Relaxed structures from a DFT study of an adlayer of SiH3 on Si-terminated MnP-type RhSi(011) (axes b < a < c)

They can include metastable forms and reference structures, such as a clean host or a free molecule. Learned potentials proposed many of the starting structures, and made any amorphous part.

A slab (H36Rh48Si60), relaxed in rev-vdW-DF2 with the first 48 atoms held:
144
Lattice="13.2151 0 0 -5.5688 11.9845 0 0 0 25" pbc="T T F"
Si 12.645 1.027 6
Si 5.431 1.414 6
Si 7.949 4.023 6
Si 0.735 4.41 6
Si 3.253 7.019 6
Si 9.255 7.406 6
Si -1.443 10.016 6
Si 4.559 10.403 6
Rh 10.353 0.718 6.726
Rh 1.421 2.201 6.726
Rh 5.657 3.714 6.726
Rh 9.94 5.197 6.726
Rh 0.961 6.71 6.726
Rh 5.244 8.194 6.726
Rh -3.735 9.707 6.726
Rh 0.548 11.19 6.726
Rh 3.475 0.243 6.992
Rh 7.711 1.756 6.992
Rh -1.221 3.239 6.992
Rh 3.015 4.752 6.992
Rh 7.298 6.235 6.992
Rh -1.681 7.748 6.992
Rh 2.602 9.231 6.992
Rh 6.838 10.744 6.992
Si 3.701 2.543 7.718
Si 9.702 2.93 7.718
Si -0.995 5.539 7.718
Si 5.006 5.926 7.718
Si 7.524 8.535 7.718
Si 0.31 8.922 7.718
Si 2.828 11.531 7.718
Si -4.386 11.918 7.718
Si 0.161 2.173 8.795
Si 6.162 2.559 8.795
Si 8.68 5.169 8.795
Si 1.466 5.556 8.795
Si 3.984 8.165 8.795
Si -3.23 8.552 8.795
Si -0.712 11.161 8.795
Si 5.289 11.548 8.795
Rh 6.848 0.35 9.521
Rh 11.084 1.863 9.521
Rh 2.152 3.346 9.521
Rh 6.388 4.859 9.521
Rh -2.544 6.343 9.521
Rh 1.692 7.856 9.521
Rh 5.975 9.339 9.521
Rh -3.004 10.852 9.521
Rh 4.185 1.374 9.742
Rh 8.441 2.87 9.724
Rh 8 7.359 9.712
Rh -0.489 4.396 9.767
Rh 3.75 5.905 9.775
Rh -0.944 8.897 9.772
Rh 3.344 10.386 9.773
Rh 7.567 11.885 9.774
Si 9.199 0.679 10.541
Si 1.905 1.091 10.462
Si 4.431 3.654 10.494
Si 10.39 4.07 10.485
Si -0.212 6.678 10.529
Si 5.71 7.121 10.525
Si 1.03 10.052 10.453
Si 8.27 9.643 10.556
Si 7.143 3.844 11.531
Si 9.421 6.632 11.533
Si 5.58 0.595 11.55
Si 11.628 0.814 11.644
Si 0.987 3.444 11.635
Si -2.379 9.84 11.583
Si 2.231 6.822 11.652
Si 4.829 9.399 11.658
Rh 7.736 1.678 12.315
Rh -1.346 3.144 12.309
Rh 2.979 4.622 12.348
Rh 7.231 6.243 12.347
Rh -1.665 7.671 12.322
Rh 2.504 9.14 12.334
Rh 3.353 0.193 12.36
Rh 0.699 1.198 12.444
Rh 6.817 10.604 12.389
Rh -0.15 10.171 12.642
Rh 5.032 2.658 12.72
Rh 9.242 4.199 12.71
Si 5.326 4.955 12.738
Rh 0.312 5.618 12.669
Rh 4.524 7.151 12.656
Si 1.838 11.396 12.66
Rh 4.173 11.624 12.727
Si -2.021 5.42 12.77
Rh 8.898 8.702 12.783
Si -4.115 11.018 13.175
Si 2.691 2.381 13.427
Si 9.986 2.004 13.478
Si 0.593 7.981 13.463
Si 6.555 8.37 13.491
Si 6.669 1.744 14.412
Si -0.561 3.792 14.441
H 8.902 4.11 14.443
H 0.443 5.035 14.422
Si 7.749 5.275 14.432
H 3.998 7.071 14.412
Si -2.692 7.691 14.433
H -0.314 10.181 14.396
Si -1.574 11.23 14.426
H 5.139 2.331 14.459
Si 3.335 5.612 14.479
H 9.011 8.313 14.52
Si 3.222 9.928 14.464
H 4.299 11.165 14.468
Si 7.059 11.46 14.524
H 12.608 0.934 14.811
H -4.531 11.262 14.831
H 10.291 6.286 14.929
H 6.458 0.376 14.984
H 6.599 4.504 15.01
H -2.582 10.32 15.066
H 0.235 2.809 15.223
H 2.161 5.915 15.336
H 3.99 9.001 15.321
H 2.152 10.502 15.346
H -1.603 4.3 15.397
H 4.303 4.897 15.375
H 4.393 0.158 15.53
H 7.284 2.525 15.521
H 8.256 6.116 15.55
H -2.025 8.361 15.582
Si 2.566 2.4 15.83
H 6.667 10.732 15.768
Si 9.982 1.874 15.881
Si 0.688 7.924 15.87
Si 6.426 8.172 15.9
H 5.894 6.8 16.177
H 9.097 0.734 16.284
H 1.705 1.275 16.321
H 3.936 2.216 16.407
H 2.04 3.675 16.406
H 0.041 6.671 16.373
H 2.079 7.976 16.415
H 11.329 1.601 16.47
H 9.469 3.127 16.519
H 7.793 8.293 16.503
H -0.033 9.101 16.454
H 5.553 9.113 16.659

A slab (H36Rh48Si60), relaxed in rev-vdW-DF2 with the first 48 atoms held:
144
Lattice="13.2151 0 0 -5.5688 11.9845 0 0 0 25" pbc="T T F"
Si 12.645 1.027 6
Si 5.431 1.414 6
Si 7.949 4.023 6
Si 0.735 4.41 6
Si 3.253 7.019 6
Si 9.255 7.406 6
Si -1.443 10.016 6
Si 4.559 10.403 6
Rh 10.353 0.718 6.726
Rh 1.421 2.201 6.726
Rh 5.657 3.714 6.726
Rh 9.94 5.197 6.726
Rh 0.961 6.71 6.726
Rh 5.244 8.194 6.726
Rh -3.735 9.707 6.726
Rh 0.548 11.19 6.726
Rh 3.475 0.243 6.992
Rh 7.711 1.756 6.992
Rh -1.221 3.239 6.992
Rh 3.015 4.752 6.992
Rh 7.298 6.235 6.992
Rh -1.681 7.748 6.992
Rh 2.602 9.231 6.992
Rh 6.838 10.744 6.992
Si 3.701 2.543 7.718
Si 9.702 2.93 7.718
Si -0.995 5.539 7.718
Si 5.006 5.926 7.718
Si 7.524 8.535 7.718
Si 0.31 8.922 7.718
Si 2.828 11.531 7.718
Si -4.386 11.918 7.718
Si 0.161 2.173 8.795
Si 6.162 2.559 8.795
Si 8.68 5.169 8.795
Si 1.466 5.556 8.795
Si 3.984 8.165 8.795
Si -3.23 8.552 8.795
Si -0.712 11.161 8.795
Si 5.289 11.548 8.795
Rh 6.848 0.35 9.521
Rh 11.084 1.863 9.521
Rh 2.152 3.346 9.521
Rh 6.388 4.859 9.521
Rh -2.544 6.343 9.521
Rh 1.692 7.856 9.521
Rh 5.975 9.339 9.521
Rh -3.004 10.852 9.521
Rh 4.186 1.375 9.742
Rh 8.442 2.872 9.725
Rh 8 7.359 9.712
Rh -0.489 4.397 9.767
Rh 3.75 5.905 9.774
Rh -0.945 8.897 9.771
Rh 3.344 10.386 9.773
Rh 7.567 11.885 9.774
Si 9.2 0.679 10.54
Si 1.904 1.091 10.462
Si 4.431 3.655 10.494
Si 10.391 4.07 10.483
Si -0.211 6.679 10.529
Si 5.71 7.121 10.526
Si 1.03 10.052 10.453
Si 8.269 9.643 10.556
Si 5.58 0.594 11.55
Si 7.141 3.845 11.531
Si 9.42 6.635 11.533
Si 11.629 0.813 11.644
Si 0.988 3.444 11.635
Si -2.379 9.841 11.583
Si 2.232 6.823 11.652
Si 4.83 9.4 11.66
Rh 7.734 1.677 12.313
Rh -1.346 3.144 12.307
Rh 2.981 4.623 12.348
Rh 7.231 6.244 12.347
Rh -1.665 7.672 12.323
Rh 2.504 9.141 12.335
Rh 3.352 0.194 12.36
Rh 0.699 1.2 12.445
Rh 6.817 10.606 12.392
Rh -0.15 10.172 12.641
Rh 5.033 2.659 12.718
Rh 9.242 4.197 12.704
Si 5.327 4.956 12.742
Rh 0.312 5.618 12.668
Rh 4.524 7.152 12.657
Si 1.837 11.396 12.66
Rh 4.171 11.624 12.727
Si -2.021 5.419 12.763
Rh 8.898 8.703 12.783
Si -4.115 11.018 13.174
Si 2.692 2.382 13.427
Si 9.986 2.004 13.478
Si 0.592 7.981 13.463
Si 6.555 8.371 13.492
Si 6.673 1.745 14.412
Si -0.561 3.795 14.439
H 8.904 4.115 14.439
H 0.442 5.041 14.419
Si 7.75 5.276 14.432
H 4.002 7.074 14.413
Si -2.69 7.693 14.435
H -0.31 10.191 14.397
Si -1.573 11.235 14.427
H 5.145 2.334 14.459
Si 3.335 5.615 14.479
H 9.014 8.316 14.52
Si 3.222 9.931 14.466
H 4.3 11.167 14.468
Si 7.064 11.46 14.528
H 12.607 0.934 14.814
H -4.527 11.262 14.833
H -2.923 6.29 14.932
H 6.46 0.378 14.985
H 6.601 4.503 15.01
H -2.579 10.326 15.069
H 0.238 2.813 15.218
H 2.16 5.922 15.335
H 3.99 9.004 15.324
H 2.152 10.506 15.347
H -1.603 4.302 15.395
H 4.301 4.899 15.378
H 4.392 0.165 15.53
H 7.291 2.524 15.521
H 8.257 6.117 15.55
H -2.024 8.368 15.582
Si 2.566 2.407 15.831
H 6.673 10.731 15.773
Si 9.992 1.88 15.882
Si 0.689 7.928 15.871
Si 6.428 8.175 15.902
H 5.9 6.801 16.179
H 9.129 0.728 16.296
H 1.704 1.287 16.329
H 3.937 2.224 16.408
H 2.041 3.684 16.4
H 0.039 6.677 16.374
H 2.08 7.978 16.415
H 11.347 1.633 16.466
H 9.463 3.127 16.518
H 7.795 8.301 16.505
H -0.03 9.107 16.454
H 5.551 9.114 16.659

A slab (H39Rh48Si61), relaxed in rev-vdW-DF2 with the first 48 atoms held:
148
Lattice="13.2151 0 0 -5.5688 11.9845 0 0 0 25" pbc="T T F"
Si 12.645 1.027 6
Si 5.431 1.414 6
Si 7.949 4.023 6
Si 0.735 4.41 6
Si 3.253 7.019 6
Si 9.255 7.406 6
Si -1.443 10.016 6
Si 4.559 10.403 6
Rh 10.353 0.718 6.726
Rh 1.421 2.201 6.726
Rh 5.657 3.714 6.726
Rh 9.94 5.197 6.726
Rh 0.961 6.71 6.726
Rh 5.244 8.194 6.726
Rh -3.735 9.707 6.726
Rh 0.548 11.19 6.726
Rh 3.475 0.243 6.992
Rh 7.711 1.756 6.992
Rh -1.221 3.239 6.992
Rh 3.015 4.752 6.992
Rh 7.298 6.235 6.992
Rh -1.681 7.748 6.992
Rh 2.602 9.231 6.992
Rh 6.838 10.744 6.992
Si 3.701 2.543 7.718
Si 9.702 2.93 7.718
Si -0.995 5.539 7.718
Si 5.006 5.926 7.718
Si 7.524 8.535 7.718
Si 0.31 8.922 7.718
Si 2.828 11.531 7.718
Si -4.386 11.918 7.718
Si 0.161 2.173 8.795
Si 6.162 2.559 8.795
Si 8.68 5.169 8.795
Si 1.466 5.556 8.795
Si 3.984 8.165 8.795
Si -3.23 8.552 8.795
Si -0.712 11.161 8.795
Si 5.289 11.548 8.795
Rh 6.848 0.35 9.521
Rh 11.084 1.863 9.521
Rh 2.152 3.346 9.521
Rh 6.388 4.859 9.521
Rh -2.544 6.343 9.521
Rh 1.692 7.856 9.521
Rh 5.975 9.339 9.521
Rh -3.004 10.852 9.521
Rh -0.473 4.377 9.726
Rh 8.042 7.402 9.744
Rh 4.219 1.412 9.761
Rh 8.439 2.928 9.779
Rh 3.758 5.934 9.756
Rh -0.951 8.923 9.786
Rh 3.363 10.387 9.794
Rh 7.582 11.919 9.824
Si 10.463 4.085 10.393
Si 1.078 10.055 10.426
Si 9.13 0.722 10.459
Si 4.414 3.715 10.524
Si -0.272 6.695 10.459
Si 5.769 7.063 10.508
Si 8.27 9.691 10.506
Si 1.948 1.078 10.557
Si 5.551 0.363 11.594
Si 11.601 0.741 11.626
Si 0.982 3.38 11.629
Si 6.855 3.772 11.635
Si 9.378 6.383 11.584
Si 2.211 6.697 11.626
Si 4.759 9.316 11.607
Si -2.531 9.822 11.646
Rh -1.423 3.064 12.245
Rh 7.096 6.094 12.249
Rh 3.255 0.14 12.318
Rh 7.597 1.498 12.311
Rh 3.017 4.533 12.265
Rh -1.829 7.528 12.301
Rh 2.408 8.988 12.31
Rh 9.112 4.019 12.403
Rh 0.244 5.553 12.418
Rh -0.269 9.996 12.432
Rh 6.726 10.502 12.353
Rh 4.067 11.517 12.527
Rh 0.608 1.142 12.607
Rh 4.988 2.534 12.616
Rh 4.511 7.118 12.591
Rh 8.795 8.596 12.615
Si -2.049 5.244 13.068
Si 1.764 11.196 13.108
Si 9.8 1.902 13.428
Si 2.713 2.335 13.417
Si 5.171 4.928 13.408
Si 0.363 7.813 13.416
Si -4.236 10.974 13.446
Si 6.578 8.187 13.458
H 3.809 11.146 14.134
H 0.181 1.181 14.32
H 4.927 2.05 14.256
Si 6.661 2.164 14.34
Si -0.373 2.765 14.286
H 4.456 7.078 14.287
Si 2.955 7.855 14.335
Si -2.735 8.183 14.336
H 8.77 8.163 14.274
Si 5.549 10.85 14.326
H 0.731 3.734 14.6
Si 9.101 4.782 14.578
H -2.435 5.326 14.639
Si -0.274 10.677 14.644
H 1.395 11.279 14.685
H 2.333 6.589 14.841
H 7.11 3.5 14.891
H -2.235 9.493 14.908
H 8.576 6.06 15.112
H 4.981 9.788 15.21
H -0.791 11.948 15.214
H 6.017 11.927 15.248
H 6.629 1.284 15.543
H -1.158 2.706 15.549
H -2.816 7.285 15.519
H 3.21 8.732 15.516
Si 9.59 1.459 15.842
Si 2.562 2.599 15.786
H 9.481 3.967 15.77
Si 5.312 4.947 15.794
H 0.29 5.793 15.849
Si 0.273 7.29 15.781
H 0.116 9.826 15.812
Si -4.006 11.029 15.835
Si 6.69 8.293 15.852
H 9.135 0.034 15.978
H 2.607 4.056 16.116
H -2.741 11.766 16.138
H 6.626 5.516 16.224
H 7.032 9.705 16.203
H 1.308 2.049 16.384
H 5.226 3.595 16.42
H 4.234 5.811 16.371
H 7.812 7.465 16.399
H -0.995 7.756 16.423
H 3.713 1.919 16.462
H 8.495 2.262 16.467
H -3.891 9.712 16.529
H -5.132 11.795 16.453
H 5.431 7.958 16.58
H 10.774 1.641 16.729
H 1.355 7.835 16.652

A slab (H39Rh48Si61), relaxed in rev-vdW-DF2 with the first 48 atoms held:
148
Lattice="13.2151 0 0 -5.5688 11.9845 0 0 0 25" pbc="T T F"
Si 12.645 1.027 6
Si 5.431 1.414 6
Si 7.949 4.023 6
Si 0.735 4.41 6
Si 3.253 7.019 6
Si 9.255 7.406 6
Si -1.443 10.016 6
Si 4.559 10.403 6
Rh 10.353 0.718 6.726
Rh 1.421 2.201 6.726
Rh 5.657 3.714 6.726
Rh 9.94 5.197 6.726
Rh 0.961 6.71 6.726
Rh 5.244 8.194 6.726
Rh -3.735 9.707 6.726
Rh 0.548 11.19 6.726
Rh 3.475 0.243 6.992
Rh 7.711 1.756 6.992
Rh -1.221 3.239 6.992
Rh 3.015 4.752 6.992
Rh 7.298 6.235 6.992
Rh -1.681 7.748 6.992
Rh 2.602 9.231 6.992
Rh 6.838 10.744 6.992
Si 3.701 2.543 7.718
Si 9.702 2.93 7.718
Si -0.995 5.539 7.718
Si 5.006 5.926 7.718
Si 7.524 8.535 7.718
Si 0.31 8.922 7.718
Si 2.828 11.531 7.718
Si -4.386 11.918 7.718
Si 0.161 2.173 8.795
Si 6.162 2.559 8.795
Si 8.68 5.169 8.795
Si 1.466 5.556 8.795
Si 3.984 8.165 8.795
Si -3.23 8.552 8.795
Si -0.712 11.161 8.795
Si 5.289 11.548 8.795
Rh 6.848 0.35 9.521
Rh 11.084 1.863 9.521
Rh 2.152 3.346 9.521
Rh 6.388 4.859 9.521
Rh -2.544 6.343 9.521
Rh 1.692 7.856 9.521
Rh 5.975 9.339 9.521
Rh -3.004 10.852 9.521
Rh 3.749 5.933 9.742
Rh 4.226 1.405 9.799
Rh 8.434 2.91 9.821
Rh -0.464 4.41 9.766
Rh 8.021 7.388 9.766
Rh -0.944 8.912 9.786
Rh 7.559 11.883 9.755
Rh 3.335 10.37 9.858
Si 1.927 1.082 10.45
Si 10.444 4.047 10.358
Si 5.746 7.09 10.414
Si 9.126 0.698 10.49
Si 4.388 3.723 10.536
Si -0.213 6.708 10.5
Si 8.261 9.694 10.479
Si 1.044 10.056 10.568
Si 9.33 6.461 11.523
Si 5.638 0.379 11.612
Si 11.618 0.745 11.611
Si 1.007 3.362 11.631
Si 6.862 3.735 11.566
Si 2.193 6.741 11.628
Si 4.725 9.333 11.628
Si -2.476 9.809 11.611
Rh -1.366 3.056 12.223
Rh 3.327 0.099 12.339
Rh 2.972 4.532 12.272
Rh 7.099 6.026 12.308
Rh -1.778 7.592 12.283
Rh 6.719 10.505 12.3
Rh 0.662 1.1 12.397
Rh 7.625 1.546 12.388
Rh 9.19 4.063 12.51
Rh 4.478 7.046 12.451
Si -2.03 5.306 12.573
Rh 0.272 5.547 12.588
Rh 8.758 8.562 12.568
Rh 2.438 9.045 12.552
Rh -0.201 10.098 12.642
Rh 4.086 11.568 12.583
Rh 4.978 2.6 12.65
Si -4.267 10.944 13.276
Si 9.95 1.927 13.392
Si 2.624 2.319 13.379
Si 6.481 8.196 13.434
Si 4.989 4.989 13.516
Si 0.375 7.867 13.502
Si 1.829 11.293 13.486
H 9.243 4.123 14.214
H 0.637 4.902 14.228
Si 7.79 5.009 14.241
H 2.693 9.134 14.19
Si 6.621 2.175 14.328
Si -0.569 3.798 14.319
Si -2.881 7.789 14.349
H 8.734 8.161 14.261
H -0.705 9.906 14.311
Si 5.746 11.074 14.333
H 4.042 11.288 14.256
H 4.936 2.274 14.353
Si 3.368 7.537 14.393
Si -1.366 11.433 14.399
H 6.993 3.719 14.778
H 2.301 6.59 14.823
H -4.2 10.859 14.77
H 5.296 0.271 15.025
H 11.854 0.288 15.05
H 10.153 6.503 15.106
H 0.121 2.814 15.194
H -1.605 4.441 15.202
H -2.492 8.821 15.343
H 5.372 10.117 15.419
H 8.067 5.52 15.61
H 3.987 8.056 15.649
H -2.233 11.092 15.568
Si 2.364 2.141 15.749
H 6.814 1.804 15.755
Si 10.021 1.934 15.788
Si 6.896 8.431 15.816
Si 4.914 4.984 15.908
Si 0.355 7.527 15.904
H 7.666 9.712 15.936
Si 1.767 10.999 15.879
H 1.33 1.116 16.096
H 0.239 6.054 16.143
H 0.568 10.152 16.153
H 9.566 0.611 16.312
H 3.671 1.659 16.312
H 9.074 2.981 16.306
H 3.525 5.328 16.337
H 7.839 7.363 16.28
H 2.992 10.235 16.285
H 11.352 2.211 16.402
H 2.041 3.423 16.443
H 5.264 3.655 16.5
H 5.831 5.991 16.521
H 1.573 7.995 16.627
H -0.816 8.177 16.573
H 7.227 0.18 16.802
H 5.768 8.468 16.793

A slab (H39Rh48Si61), relaxed in rev-vdW-DF2 with the first 48 atoms held:
148
Lattice="13.2151 0 0 -5.5688 11.9845 0 0 0 25" pbc="T T F"
Si 12.645 1.027 6
Si 5.431 1.414 6
Si 7.949 4.023 6
Si 0.735 4.41 6
Si 3.253 7.019 6
Si 9.255 7.406 6
Si -1.443 10.016 6
Si 4.559 10.403 6
Rh 10.353 0.718 6.726
Rh 1.421 2.201 6.726
Rh 5.657 3.714 6.726
Rh 9.94 5.197 6.726
Rh 0.961 6.71 6.726
Rh 5.244 8.194 6.726
Rh -3.735 9.707 6.726
Rh 0.548 11.19 6.726
Rh 3.475 0.243 6.992
Rh 7.711 1.756 6.992
Rh -1.221 3.239 6.992
Rh 3.015 4.752 6.992
Rh 7.298 6.235 6.992
Rh -1.681 7.748 6.992
Rh 2.602 9.231 6.992
Rh 6.838 10.744 6.992
Si 3.701 2.543 7.718
Si 9.702 2.93 7.718
Si -0.995 5.539 7.718
Si 5.006 5.926 7.718
Si 7.524 8.535 7.718
Si 0.31 8.922 7.718
Si 2.828 11.531 7.718
Si -4.386 11.918 7.718
Si 0.161 2.173 8.795
Si 6.162 2.559 8.795
Si 8.68 5.169 8.795
Si 1.466 5.556 8.795
Si 3.984 8.165 8.795
Si -3.23 8.552 8.795
Si -0.712 11.161 8.795
Si 5.289 11.548 8.795
Rh 6.848 0.35 9.521
Rh 11.084 1.863 9.521
Rh 2.152 3.346 9.521
Rh 6.388 4.859 9.521
Rh -2.544 6.343 9.521
Rh 1.692 7.856 9.521
Rh 5.975 9.339 9.521
Rh -3.004 10.852 9.521
Rh 8.427 2.905 9.725
Rh -0.484 4.373 9.736
Rh 8.059 7.405 9.745
Rh 4.225 1.416 9.76
Rh 3.756 5.942 9.761
Rh -0.949 8.924 9.783
Rh 3.367 10.39 9.791
Rh 7.585 11.926 9.824
Si 9.145 0.724 10.45
Si 10.435 4.081 10.448
Si 1.081 10.056 10.421
Si 1.96 1.082 10.539
Si 4.413 3.725 10.522
Si -0.279 6.689 10.467
Si 5.781 7.065 10.496
Si 8.265 9.697 10.499
Si 5.549 0.366 11.59
Si 11.605 0.748 11.628
Si 0.977 3.392 11.635
Si 6.886 3.802 11.627
Si 9.408 6.359 11.645
Si 2.193 6.694 11.641
Si 4.762 9.324 11.614
Si -2.528 9.813 11.638
Rh 7.614 1.507 12.238
Rh 7.103 6.124 12.232
Rh 3.259 0.127 12.305
Rh -1.415 3.058 12.268
Rh 3.014 4.534 12.272
Rh -1.819 7.54 12.279
Rh 2.407 8.998 12.296
Rh 9.149 4.054 12.388
Rh 0.215 5.551 12.43
Rh -0.266 10.021 12.423
Rh 6.725 10.502 12.358
Rh 4.076 11.528 12.533
Rh 0.621 1.118 12.58
Rh 4.994 2.531 12.573
Rh 4.497 7.113 12.565
Rh 8.792 8.596 12.591
Si 1.78 11.21 13.099
Si -2.097 5.252 13.276
Si 9.819 1.93 13.397
Si 2.728 2.324 13.394
Si 5.205 4.934 13.374
Si 0.357 7.825 13.395
Si 6.576 8.181 13.441
Si -4.224 10.955 13.449
H 0.323 1.01 14.247
H 5.016 2.136 14.242
H 8.745 8.102 14.225
H 3.843 11.223 14.165
Si 6.733 2.246 14.273
Si -0.348 2.623 14.276
H 4.46 7.07 14.26
Si 2.975 7.884 14.323
Si -2.749 8.186 14.295
Si 5.559 10.857 14.341
Si -0.281 10.771 14.616
H 7.204 3.59 14.732
H 0.652 3.669 14.684
H 1.402 11.314 14.675
H 2.343 6.638 14.864
H -2.258 9.492 14.872
H 4.825 0.093 15.152
H 5.004 9.785 15.22
H 6.03 11.927 15.265
H 6.739 1.377 15.483
H -1.01 2.221 15.542
Si 10.426 5.035 15.535
H -2.891 7.317 15.498
H 3.27 8.768 15.486
H 10.615 3.569 15.749
H 8.966 5.31 15.684
Si 9.534 1.591 15.824
Si 2.613 2.582 15.765
Si 5.391 4.943 15.751
Si 0.313 7.377 15.765
Si 6.738 8.262 15.822
H 0.028 9.922 15.808
Si -3.965 11.005 15.835
H 8.896 0.229 15.926
H 0.44 5.896 15.926
H 2.645 4.04 16.097
H 6.705 5.542 16.129
H -2.685 11.723 16.123
H 7.092 9.675 16.155
H 4.301 5.779 16.348
H 7.876 7.425 16.318
H 3.788 1.912 16.406
H 1.384 2.006 16.388
H 8.573 2.559 16.434
H 5.336 3.591 16.38
H -0.992 7.811 16.356
H -3.857 9.686 16.523
H -5.073 11.782 16.477
H 5.498 7.939 16.587
H 1.351 8.052 16.598
H 10.73 1.538 16.712
H -2.032 5.672 16.653

A slab (H39Rh48Si61), relaxed in rev-vdW-DF2 with the first 48 atoms held:
148
Lattice="13.2151 0 0 -5.5688 11.9845 0 0 0 25" pbc="T T F"
Si 12.645 1.027 6
Si 5.431 1.414 6
Si 7.949 4.023 6
Si 0.735 4.41 6
Si 3.253 7.019 6
Si 9.255 7.406 6
Si -1.443 10.016 6
Si 4.559 10.403 6
Rh 10.353 0.718 6.726
Rh 1.421 2.201 6.726
Rh 5.657 3.714 6.726
Rh 9.94 5.197 6.726
Rh 0.961 6.71 6.726
Rh 5.244 8.194 6.726
Rh -3.735 9.707 6.726
Rh 0.548 11.19 6.726
Rh 3.475 0.243 6.992
Rh 7.711 1.756 6.992
Rh -1.221 3.239 6.992
Rh 3.015 4.752 6.992
Rh 7.298 6.235 6.992
Rh -1.681 7.748 6.992
Rh 2.602 9.231 6.992
Rh 6.838 10.744 6.992
Si 3.701 2.543 7.718
Si 9.702 2.93 7.718
Si -0.995 5.539 7.718
Si 5.006 5.926 7.718
Si 7.524 8.535 7.718
Si 0.31 8.922 7.718
Si 2.828 11.531 7.718
Si -4.386 11.918 7.718
Si 0.161 2.173 8.795
Si 6.162 2.559 8.795
Si 8.68 5.169 8.795
Si 1.466 5.556 8.795
Si 3.984 8.165 8.795
Si -3.23 8.552 8.795
Si -0.712 11.161 8.795
Si 5.289 11.548 8.795
Rh 6.848 0.35 9.521
Rh 11.084 1.863 9.521
Rh 2.152 3.346 9.521
Rh 6.388 4.859 9.521
Rh -2.544 6.343 9.521
Rh 1.692 7.856 9.521
Rh 5.975 9.339 9.521
Rh -3.004 10.852 9.521
Rh 8.423 2.909 9.725
Rh -0.486 4.376 9.735
Rh 8.069 7.406 9.732
Rh 4.222 1.413 9.768
Rh 3.754 5.944 9.752
Rh -0.948 8.924 9.781
Rh 3.366 10.387 9.83
Rh 7.584 11.919 9.828
Si 10.432 4.085 10.442
Si 5.816 7.069 10.412
Si 1.085 10.056 10.438
Si 9.13 0.738 10.451
Si 4.409 3.724 10.519
Si -0.293 6.69 10.472
Si 8.268 9.688 10.527
Si 1.958 1.074 10.55
Si 5.549 0.352 11.599
Si 11.6 0.741 11.632
Si 0.961 3.39 11.628
Si 6.872 3.795 11.638
Si 9.406 6.37 11.642
Si 2.164 6.693 11.639
Si 4.756 9.311 11.621
Si -2.535 9.816 11.628
Rh 7.603 1.518 12.24
Rh 7.093 6.124 12.178
Rh 3.249 0.115 12.33
Rh 11.785 3.058 12.261
Rh 2.988 4.523 12.26
Rh -1.829 7.56 12.303
Rh 9.139 4.064 12.379
Rh 0.19 5.546 12.435
Rh 4.451 7.046 12.408
Rh 2.413 9.006 12.446
Rh -0.263 10.015 12.414
Rh 6.71 10.491 12.367
Rh 4.051 11.508 12.502
Rh 0.611 1.124 12.587
Rh 4.977 2.529 12.575
Rh 8.784 8.611 12.662
Si 1.735 11.258 13.205
Si -2.123 5.258 13.273
Si 9.798 1.934 13.383
Si 2.712 2.331 13.397
Si 5.179 4.959 13.365
Si 0.342 7.796 13.406
Si 6.49 8.115 13.427
Si -4.262 10.97 13.485
H 2.519 9.189 14.061
H 3.855 11.292 14.143
H 4.953 2.12 14.229
H 0.301 1.086 14.273
Si 6.687 2.219 14.282
Si -0.36 2.679 14.273
Si 3.339 7.572 14.328
H 8.751 7.994 14.264
Si -2.753 8.232 14.293
Si 5.548 10.892 14.337
H 0.661 3.723 14.638
Si -0.739 10.576 14.598
H 1.507 11.333 14.703
H 7.164 3.551 14.769
H 2.38 6.528 14.79
H -2.227 9.697 14.822
H 11.57 0.029 15.209
H -1.047 11.919 15.165
H 5.001 9.864 15.271
H 6.629 1.337 15.484
Si 10.437 5.117 15.545
H -1.046 2.364 15.551
H -2.695 7.617 15.647
H 3.843 8.245 15.554
Si 5.435 5.014 15.726
H 9.023 5.559 15.737
H -0.065 9.871 15.735
Si 9.521 1.585 15.806
Si 2.604 2.676 15.76
H 10.478 3.654 15.815
Si 0.467 7.399 15.782
Si 6.787 8.274 15.802
H 8.922 0.21 15.917
H 7.206 9.703 15.943
Si -4.081 11.122 15.88
H 2.683 4.151 16.005
H 0.657 5.936 16.024
H 2.665 0.016 16.148
H 6.774 5.58 16.064
H 4.395 5.933 16.3
H 7.955 7.463 16.266
H 3.776 2.02 16.424
H 1.365 2.178 16.433
H 8.524 2.527 16.4
H 5.319 3.707 16.434
H 1.573 8.169 16.434
H -0.778 7.806 16.504
H -5.267 11.784 16.506
H -1.912 5.734 16.593
H -3.787 9.845 16.603
H 10.712 1.586 16.702
H 5.658 8.071 16.755
